Relaxed structures: R-3m PdCoO2(01-12) on P4/mmm FePt(101)

3 cells of PdCoO2(01-12) on 4 of FePt(101), with [2-1-10] along [010]; the film is strained by +0.1% and −3.2% in the plane and +1.4% along its normal. The learned potential PET-MAD placed the film on the substrate, for up to three pairs of terminations. DFT then relaxed up to 6 Å on each side of the interface, with the rest of the substrate held and the rest of the film rigid, and the same atoms of each slab alone.

The strained slab of R-3m PdCoO2(01-12) alone (15 Co, 30 O and 15 Pd atoms), relaxed in r2SCAN+rVV10:
60
Lattice="2.7272 0 0 0 18.4154 0 0 0 24" pbc="T T F"
O 0.011 3.852 6.717
O 0.011 9.991 6.717
O 0.011 16.129 6.717
Co 1.375 2.788 7.278
Pd 0.011 5.733 7.29
Co 1.375 8.927 7.278
Pd 0.011 11.871 7.29
Co 1.375 15.066 7.278
Pd 0.011 18.01 7.29
O 0.011 1.555 7.77
O 0.011 7.693 7.77
O 0.011 13.832 7.77
O 1.374 3.18 9.085
O 1.374 9.319 9.085
O 1.375 15.457 9.085
Co 0.011 2.019 9.611
Pd 1.375 5.092 9.631
Co 0.011 8.158 9.61
Pd 1.375 11.23 9.631
Co 0.011 14.296 9.611
Pd 1.375 17.369 9.631
O 1.374 0.863 10.171
O 1.374 7.001 10.171
O 1.374 13.14 10.171
O 0.011 2.515 11.449
O 0.011 8.653 11.449
O 0.011 14.792 11.449
Co 1.374 1.357 12
Pd 0.011 4.428 11.999
Co 1.374 7.496 12
Pd 0.011 10.566 11.999
Co 1.374 13.634 12
Pd 0.011 16.705 11.999
O 0.011 0.2 12.557
O 0.011 6.339 12.557
O 0.011 12.477 12.557
O 1.375 1.849 13.825
O 1.375 7.987 13.825
O 1.375 14.125 13.825
Co 0.01 0.698 14.39
Pd 1.375 3.76 14.362
Co 0.01 6.836 14.39
Pd 1.375 9.898 14.362
Co 0.01 12.974 14.39
Pd 1.375 16.036 14.362
O 1.375 5.678 14.922
O 1.375 11.816 14.922
O 1.375 17.954 14.922
O 0.011 1.158 16.249
O 0.011 7.297 16.249
O 0.011 13.435 16.249
Pd 0.012 3.124 16.706
Co 1.374 6.058 16.726
Pd 0.012 9.263 16.706
Co 1.374 12.197 16.726
Pd 0.012 15.401 16.706
Co 1.374 18.335 16.726
O 0.01 5.004 17.301
O 0.01 11.142 17.301
O 0.01 17.281 17.301
